Relaxed structures from a DFT study of CF2 adsorbed on Ir(111), with a quarter layer of O in fcc hollows (2×2)

They can include metastable forms and reference structures, such as a clean host or a free molecule. Learned potentials proposed many of the starting structures, and made any amorphous part.

A slab (CF2Ir64O4), relaxed in r2SCAN+rVV10 with the first 32 atoms held:
71
Lattice="10.8437 0 0 -5.4218 9.3909 0 0 0 25" pbc="T T F"
Ir 0 1.565 5
Ir 2.711 1.565 5
Ir 5.422 1.565 5
Ir 8.133 1.565 5
Ir -1.355 3.913 5
Ir 1.355 3.913 5
Ir 4.066 3.913 5
Ir 6.777 3.913 5
Ir -2.711 6.261 5
Ir 0 6.261 5
Ir 2.711 6.261 5
Ir 5.422 6.261 5
Ir -4.066 8.608 5
Ir -1.355 8.608 5
Ir 1.355 8.608 5
Ir 4.066 8.608 5
Ir 1.355 0.783 7.213
Ir 4.066 0.783 7.213
Ir 6.777 0.783 7.213
Ir 9.488 0.783 7.213
Ir 0 3.13 7.213
Ir 2.711 3.13 7.213
Ir 5.422 3.13 7.213
Ir 8.133 3.13 7.213
Ir -1.355 5.478 7.213
Ir 1.355 5.478 7.213
Ir 4.066 5.478 7.213
Ir 6.777 5.478 7.213
Ir -2.711 7.826 7.213
Ir 0 7.826 7.213
Ir 2.711 7.826 7.213
Ir 5.422 7.826 7.213
Ir -1.347 2.347 9.385
Ir 1.36 2.34 9.397
Ir 4.068 2.348 9.383
Ir 6.781 2.346 9.392
Ir -2.704 4.697 9.38
Ir 0.001 4.692 9.38
Ir 2.719 4.69 9.377
Ir 5.423 4.695 9.381
Ir -1.359 7.045 9.397
Ir 1.358 7.045 9.38
Ir 4.076 7.043 9.396
Ir -4.063 7.057 9.396
Ir -5.408 9.383 9.389
Ir -2.719 9.382 9.396
Ir 0.003 9.385 9.379
Ir 2.716 9.385 9.383
Ir 0.056 1.611 11.63
Ir 2.66 1.605 11.625
Ir 5.487 1.602 11.629
Ir 8.066 1.605 11.631
Ir 6.78 3.844 11.63
Ir -1.351 3.913 11.555
Ir 1.357 3.859 11.627
Ir 4.068 3.912 11.559
Ir -2.649 6.282 11.626
Ir -0.048 6.29 11.631
Ir 2.758 6.287 11.627
Ir 5.359 6.284 11.621
Ir -1.342 8.547 11.623
Ir 4.051 8.537 11.623
Ir 1.357 8.608 11.555
Ir -4.066 8.601 11.813
O 4.085 0.796 12.828
O 9.472 0.791 12.821
O 1.357 5.477 12.848
O 6.774 5.463 12.834
C -4.075 8.576 13.683
F 5.72 8.492 14.458
F -3.034 8.613 14.471

A slab (CF2Ir64O4), relaxed in r2SCAN+rVV10 with the first 32 atoms held:
71
Lattice="10.8437 0 0 -5.4218 9.3909 0 0 0 25" pbc="T T F"
Ir 0 1.565 5
Ir 2.711 1.565 5
Ir 5.422 1.565 5
Ir 8.133 1.565 5
Ir -1.355 3.913 5
Ir 1.355 3.913 5
Ir 4.066 3.913 5
Ir 6.777 3.913 5
Ir -2.711 6.261 5
Ir 0 6.261 5
Ir 2.711 6.261 5
Ir 5.422 6.261 5
Ir -4.066 8.608 5
Ir -1.355 8.608 5
Ir 1.355 8.608 5
Ir 4.066 8.608 5
Ir 1.355 0.783 7.213
Ir 4.066 0.783 7.213
Ir 6.777 0.783 7.213
Ir 9.488 0.783 7.213
Ir 0 3.13 7.213
Ir 2.711 3.13 7.213
Ir 5.422 3.13 7.213
Ir 8.133 3.13 7.213
Ir -1.355 5.478 7.213
Ir 1.355 5.478 7.213
Ir 4.066 5.478 7.213
Ir 6.777 5.478 7.213
Ir -2.711 7.826 7.213
Ir 0 7.826 7.213
Ir 2.711 7.826 7.213
Ir 5.422 7.826 7.213
Ir -1.354 2.348 9.381
Ir 1.36 2.345 9.392
Ir 4.075 2.346 9.383
Ir 6.782 2.339 9.396
Ir -2.702 4.691 9.377
Ir 0.001 4.694 9.381
Ir 2.718 4.695 9.38
Ir 5.422 4.693 9.38
Ir -4.063 7.044 9.38
Ir -1.346 7.044 9.397
Ir 4.064 7.045 9.398
Ir 1.36 7.055 9.397
Ir -2.704 9.384 9.386
Ir 0.015 9.382 9.389
Ir 2.702 9.382 9.396
Ir 5.425 9.384 9.382
Ir 0.063 1.598 11.63
Ir 2.646 1.601 11.63
Ir 5.476 1.616 11.621
Ir 8.085 1.61 11.616
Ir 1.358 3.836 11.628
Ir -1.351 3.913 11.559
Ir 4.069 3.914 11.555
Ir 6.78 3.86 11.627
Ir -2.662 6.285 11.628
Ir -0.06 6.284 11.623
Ir 2.77 6.282 11.626
Ir 5.373 6.288 11.631
Ir -1.365 8.537 11.63
Ir 4.076 8.546 11.629
Ir -4.064 8.605 11.555
Ir 1.355 8.616 11.815
O 4.057 0.793 12.826
O 9.5 0.796 12.834
O 1.354 5.451 12.825
O 6.78 5.478 12.848
C 1.356 8.66 13.685
F 6.898 0.335 14.434
F 1.234 7.648 14.498

A slab (CF2Ir64O4), relaxed in r2SCAN+rVV10 with the first 32 atoms held:
71
Lattice="10.8437 0 0 -5.4218 9.3909 0 0 0 25" pbc="T T F"
Ir 0 1.565 5
Ir 2.711 1.565 5
Ir 5.422 1.565 5
Ir 8.133 1.565 5
Ir -1.355 3.913 5
Ir 1.355 3.913 5
Ir 4.066 3.913 5
Ir 6.777 3.913 5
Ir -2.711 6.261 5
Ir 0 6.261 5
Ir 2.711 6.261 5
Ir 5.422 6.261 5
Ir -4.066 8.608 5
Ir -1.355 8.608 5
Ir 1.355 8.608 5
Ir 4.066 8.608 5
Ir 1.355 0.783 7.213
Ir 4.066 0.783 7.213
Ir 6.777 0.783 7.213
Ir 9.488 0.783 7.213
Ir 0 3.13 7.213
Ir 2.711 3.13 7.213
Ir 5.422 3.13 7.213
Ir 8.133 3.13 7.213
Ir -1.355 5.478 7.213
Ir 1.355 5.478 7.213
Ir 4.066 5.478 7.213
Ir 6.777 5.478 7.213
Ir -2.711 7.826 7.213
Ir 0 7.826 7.213
Ir 2.711 7.826 7.213
Ir 5.422 7.826 7.213
Ir 0.012 0.007 9.376
Ir 2.716 0.002 9.387
Ir 8.136 -0.001 9.376
Ir 1.358 2.346 9.408
Ir 6.778 2.347 9.394
Ir -1.351 2.357 9.407
Ir 4.064 2.352 9.387
Ir -2.695 4.689 9.402
Ir -0.011 4.679 9.427
Ir 2.707 4.688 9.38
Ir 5.422 4.69 9.382
Ir -4.051 7.044 9.377
Ir -1.342 7.034 9.436
Ir 1.349 7.04 9.392
Ir 4.08 7.046 9.394
Ir 0.004 9.386 9.382
Ir 2.765 6.295 11.526
Ir 0.061 1.557 11.618
Ir 2.657 1.602 11.644
Ir 5.464 1.593 11.633
Ir 8.046 1.58 11.626
Ir 6.739 3.846 11.622
Ir -1.375 3.901 11.592
Ir 4.032 3.938 11.561
Ir -2.689 6.317 11.623
Ir -0.001 6.285 11.599
Ir 5.388 6.299 11.629
Ir -4.063 8.612 11.564
Ir -1.357 8.569 11.633
Ir 1.364 8.582 11.557
Ir 4.082 8.57 11.624
Ir 1.359 3.929 11.685
O 9.462 0.801 12.842
O 6.778 5.459 12.844
O 4.076 0.798 12.857
F -1.486 3.835 13.533
C 1.033 4.665 13.491
O 0.459 5.755 13.654
F 1.404 4.044 14.589

A slab (CF2Ir64O4), relaxed in rev-vdW-DF2 with the first 32 atoms held:
71
Lattice="10.9141 0 0 -5.4571 9.4519 0 0 0 25.1625" pbc="T T F"
Ir 0 1.575 5.032
Ir 2.729 1.575 5.032
Ir 5.457 1.575 5.032
Ir 8.186 1.575 5.032
Ir -1.364 3.938 5.032
Ir 1.364 3.938 5.032
Ir 4.092 3.938 5.032
Ir 6.821 3.938 5.032
Ir -2.729 6.302 5.032
Ir 0 6.302 5.032
Ir 2.729 6.302 5.032
Ir 5.457 6.302 5.032
Ir -4.092 8.664 5.032
Ir -1.364 8.664 5.032
Ir 1.364 8.664 5.032
Ir 4.092 8.664 5.032
Ir 1.364 0.788 7.26
Ir 4.092 0.788 7.26
Ir 6.821 0.788 7.26
Ir 9.55 0.788 7.26
Ir 0 3.15 7.26
Ir 2.729 3.15 7.26
Ir 5.457 3.15 7.26
Ir 8.186 3.15 7.26
Ir -1.364 5.514 7.26
Ir 1.364 5.514 7.26
Ir 4.092 5.514 7.26
Ir 6.821 5.514 7.26
Ir -2.729 7.877 7.26
Ir 0 7.877 7.26
Ir 2.729 7.877 7.26
Ir 5.457 7.877 7.26
Ir -1.357 2.362 9.447
Ir 4.093 2.363 9.444
Ir -2.723 4.729 9.441
Ir 0.001 4.724 9.442
Ir 2.735 4.722 9.439
Ir 5.458 4.727 9.443
Ir 1.366 7.09 9.442
Ir 0.002 9.447 9.44
Ir 2.734 9.447 9.444
Ir 1.368 2.356 9.464
Ir 6.825 2.362 9.458
Ir -4.09 7.104 9.458
Ir -1.368 7.091 9.464
Ir 4.102 7.09 9.463
Ir -5.444 9.444 9.452
Ir -2.738 9.443 9.459
Ir -1.361 3.939 11.629
Ir 4.094 3.937 11.633
Ir 1.365 8.664 11.63
Ir 0.05 1.619 11.704
Ir 2.682 1.612 11.698
Ir 5.518 1.61 11.702
Ir 8.124 1.613 11.704
Ir 1.366 3.889 11.7
Ir 6.823 3.875 11.702
Ir -2.672 6.32 11.698
Ir -0.044 6.328 11.704
Ir 2.771 6.325 11.7
Ir 5.399 6.321 11.693
Ir -1.35 8.609 11.694
Ir 4.075 8.601 11.694
Ir -4.093 8.658 11.89
O 4.113 0.802 12.921
O 9.534 0.797 12.916
O 1.366 5.512 12.94
O 6.818 5.498 12.928
C -4.103 8.628 13.772
F 5.755 8.522 14.554
F -3.055 8.68 14.57

A slab (CF2Ir64O4), relaxed in vdW-DF2 with the first 32 atoms held:
71
Lattice="11.2731 0 0 -5.6365 9.7628 0 0 0 25.99" pbc="T T F"
Ir 0 1.627 5.198
Ir 2.818 1.627 5.198
Ir 5.637 1.627 5.198
Ir 8.455 1.627 5.198
Ir -1.409 4.068 5.198
Ir 1.409 4.068 5.198
Ir 4.227 4.068 5.198
Ir 7.045 4.068 5.198
Ir -2.818 6.509 5.198
Ir 0 6.509 5.198
Ir 2.818 6.509 5.198
Ir 5.637 6.509 5.198
Ir -4.227 8.949 5.198
Ir -1.409 8.949 5.198
Ir 1.409 8.949 5.198
Ir 4.227 8.949 5.198
Ir 1.409 0.814 7.499
Ir 4.227 0.814 7.499
Ir 7.045 0.814 7.499
Ir 9.864 0.814 7.499
Ir 0 3.254 7.499
Ir 2.818 3.254 7.499
Ir 5.637 3.254 7.499
Ir 8.455 3.254 7.499
Ir -1.409 5.695 7.499
Ir 1.409 5.695 7.499
Ir 4.227 5.695 7.499
Ir 7.045 5.695 7.499
Ir -2.818 8.136 7.499
Ir 0 8.136 7.499
Ir 2.818 8.136 7.499
Ir 5.637 8.136 7.499
Ir -1.403 2.439 9.748
Ir 4.225 2.44 9.745
Ir -2.813 4.886 9.741
Ir 0 4.881 9.741
Ir 2.826 4.877 9.736
Ir 5.637 4.887 9.743
Ir 1.409 7.324 9.74
Ir 0.002 9.757 9.741
Ir 2.824 9.76 9.746
Ir 1.409 2.433 9.766
Ir 7.045 2.443 9.765
Ir -4.226 7.342 9.765
Ir -1.419 7.328 9.765
Ir 4.235 7.327 9.765
Ir -5.622 9.756 9.753
Ir -2.831 9.755 9.762
Ir -1.405 4.067 11.998
Ir 4.229 4.066 12.003
Ir 1.411 8.949 11.998
Ir 0.09 1.696 12.105
Ir 2.728 1.692 12.098
Ir 5.735 1.686 12.105
Ir 8.346 1.693 12.105
Ir 1.411 3.976 12.105
Ir 7.046 3.958 12.106
Ir -2.719 6.554 12.102
Ir -0.087 6.56 12.11
Ir 2.898 6.552 12.105
Ir 5.532 6.556 12.095
Ir -1.393 8.844 12.098
Ir 4.208 8.836 12.099
Ir -4.226 8.941 12.348
O 4.245 0.827 13.234
O 9.844 0.824 13.223
O 7.042 5.679 13.239
O 1.407 5.695 13.266
C -4.234 8.932 14.245
F 5.967 8.91 15.048
F -3.166 8.924 15.053

A slab (CF2Ir64O4), relaxed in rev-vdW-DF2 with the first 32 atoms held:
71
Lattice="10.9141 0 0 -5.4571 9.4519 0 0 0 25.1625" pbc="T T F"
Ir 0 1.575 5.032
Ir 2.729 1.575 5.032
Ir 5.457 1.575 5.032
Ir 8.186 1.575 5.032
Ir -1.364 3.938 5.032
Ir 1.364 3.938 5.032
Ir 4.092 3.938 5.032
Ir 6.821 3.938 5.032
Ir -2.729 6.302 5.032
Ir 0 6.302 5.032
Ir 2.729 6.302 5.032
Ir 5.457 6.302 5.032
Ir -4.092 8.664 5.032
Ir -1.364 8.664 5.032
Ir 1.364 8.664 5.032
Ir 4.092 8.664 5.032
Ir 1.364 0.788 7.26
Ir 4.092 0.788 7.26
Ir 6.821 0.788 7.26
Ir 9.55 0.788 7.26
Ir 0 3.15 7.26
Ir 2.729 3.15 7.26
Ir 5.457 3.15 7.26
Ir 8.186 3.15 7.26
Ir -1.364 5.514 7.26
Ir 1.364 5.514 7.26
Ir 4.092 5.514 7.26
Ir 6.821 5.514 7.26
Ir -2.729 7.877 7.26
Ir 0 7.877 7.26
Ir 2.729 7.877 7.26
Ir 5.457 7.877 7.26
Ir 0.01 0.008 9.437
Ir 2.733 0.003 9.448
Ir 8.188 0 9.437
Ir 4.09 2.367 9.448
Ir 2.722 4.719 9.441
Ir 5.457 4.721 9.442
Ir -4.079 7.09 9.438
Ir 0.002 9.448 9.443
Ir -1.361 2.374 9.469
Ir 1.367 2.362 9.475
Ir 6.821 2.362 9.46
Ir -2.713 4.719 9.463
Ir -0.011 4.71 9.489
Ir -1.352 7.081 9.501
Ir 1.357 7.085 9.452
Ir 4.108 7.093 9.456
Ir 4.06 3.963 11.635
Ir 2.782 6.335 11.601
Ir 1.372 8.637 11.631
Ir -4.091 8.668 11.638
Ir 0.056 1.565 11.69
Ir 2.679 1.608 11.715
Ir 5.497 1.601 11.705
Ir 8.104 1.585 11.697
Ir -1.384 3.927 11.67
Ir 6.782 3.877 11.693
Ir -0.002 6.327 11.673
Ir 5.426 6.336 11.702
Ir -2.712 6.356 11.694
Ir -1.368 8.63 11.705
Ir 4.106 8.628 11.697
Ir 1.371 3.955 11.757
O 4.104 0.803 12.949
O 9.524 0.803 12.934
O 6.821 5.495 12.936
F -1.501 3.863 13.625
C 1.059 4.7 13.575
O 0.471 5.789 13.744
F 1.458 4.084 14.682

A slab (CF2Ir64O4), relaxed in vdW-DF2 with the first 32 atoms held:
71
Lattice="11.2731 0 0 -5.6365 9.7628 0 0 0 25.99" pbc="T T F"
Ir 0 1.627 5.198
Ir 2.818 1.627 5.198
Ir 5.637 1.627 5.198
Ir 8.455 1.627 5.198
Ir -1.409 4.068 5.198
Ir 1.409 4.068 5.198
Ir 4.227 4.068 5.198
Ir 7.045 4.068 5.198
Ir -2.818 6.509 5.198
Ir 0 6.509 5.198
Ir 2.818 6.509 5.198
Ir 5.637 6.509 5.198
Ir -4.227 8.949 5.198
Ir -1.409 8.949 5.198
Ir 1.409 8.949 5.198
Ir 4.227 8.949 5.198
Ir 1.409 0.814 7.499
Ir 4.227 0.814 7.499
Ir 7.045 0.814 7.499
Ir 9.864 0.814 7.499
Ir 0 3.254 7.499
Ir 2.818 3.254 7.499
Ir 5.637 3.254 7.499
Ir 8.455 3.254 7.499
Ir -1.409 5.695 7.499
Ir 1.409 5.695 7.499
Ir 4.227 5.695 7.499
Ir 7.045 5.695 7.499
Ir -2.818 8.136 7.499
Ir 0 8.136 7.499
Ir 2.818 8.136 7.499
Ir 5.637 8.136 7.499
Ir 0.015 0.013 9.742
Ir 8.459 0.004 9.738
Ir 4.222 2.444 9.747
Ir 2.811 4.87 9.737
Ir 5.639 4.878 9.743
Ir -4.209 7.324 9.743
Ir 1.402 7.317 9.746
Ir 0.002 9.759 9.74
Ir 2.822 0.005 9.751
Ir 1.41 2.445 9.786
Ir 7.04 2.44 9.768
Ir -1.407 2.452 9.778
Ir -2.802 4.873 9.768
Ir -0.017 4.859 9.796
Ir -1.394 7.314 9.812
Ir 4.247 7.333 9.757
Ir -1.436 4.054 12.038
Ir 4.183 4.101 12.006
Ir 2.875 6.547 11.969
Ir 1.42 8.912 12.002
Ir -4.222 8.957 12.01
Ir 0.106 1.647 12.097
Ir 2.722 1.708 12.133
Ir 5.689 1.663 12.108
Ir 8.306 1.661 12.103
Ir 6.988 3.947 12.101
Ir -0.015 6.547 12.054
Ir -2.747 6.603 12.105
Ir 5.543 6.576 12.109
Ir -1.405 8.873 12.114
Ir 4.237 8.858 12.1
Ir 1.416 4.091 12.179
O 9.825 0.837 13.23
O 7.045 5.679 13.224
O 4.221 0.829 13.287
F -1.56 3.994 14.038
C 1.108 4.846 14.036
O 0.533 5.926 14.236
F 1.538 4.18 15.142
